Relaxed crystal structures

BaAg2In2 (Pnma), relaxed in r2SCAN:
{"group": "Pnma", "cell": {"a": 8.874, "b": 4.795, "c": 12.614}, "sites": [["Ba", "4c", 0.2206, 0.25, 0.168], ["Ag", "4c", 0.4143, 0.25, 0.4805], ["Ag", "4c", 0.4748, 0.25, 0.8373], ["In", "4c", 0.1031, 0.25, 0.4513], ["In", "4c", 0.143, 0.25, 0.8598]]}

SrPd2Tl2 (Pnma), relaxed in r2SCAN:
{"group": "Pnma", "cell": {"a": 8.641, "b": 4.635, "c": 12.236}, "sites": [["Sr", "4c", 0.2147, 0.25, 0.1635], ["Pd", "4c", 0.4165, 0.25, 0.4782], ["Pd", "4c", 0.469, 0.25, 0.8377], ["Tl", "4c", 0.1042, 0.25, 0.4493], ["Tl", "4c", 0.1325, 0.25, 0.8528]]}

BaAu2Ga2 (Pnma), relaxed in r2SCAN:
{"group": "Pnma", "cell": {"a": 8.587, "b": 4.654, "c": 11.529}, "sites": [["Ba", "4c", 0.2373, 0.25, 0.1682], ["Au", "4c", 0.4022, 0.25, 0.4683], ["Au", "4c", 0.4533, 0.25, 0.8475], ["Ga", "4c", 0.1027, 0.25, 0.4523], ["Ga", "4c", 0.1147, 0.25, 0.8584]]}

SrAg2In2 (Pnma), relaxed in r2SCAN:
{"group": "Pnma", "cell": {"a": 8.701, "b": 4.654, "c": 12.448}, "sites": [["Sr", "4c", 0.2154, 0.25, 0.1695], ["Ag", "4c", 0.4111, 0.25, 0.4871], ["Ag", "4c", 0.4896, 0.25, 0.83], ["In", "4c", 0.0987, 0.25, 0.4496], ["In", "4c", 0.1562, 0.25, 0.8623]]}

SrAu2In2 (Pnma), relaxed in r2SCANh:
{"group": "Pnma", "cell": {"a": 8.617, "b": 4.634, "c": 12.366}, "sites": [["Sr", "4c", 0.2121, 0.25, 0.1675], ["Au", "4c", 0.4065, 0.25, 0.4833], ["Au", "4c", 0.4878, 0.25, 0.8303], ["In", "4c", 0.0955, 0.25, 0.4478], ["In", "4c", 0.1502, 0.25, 0.8607]]}
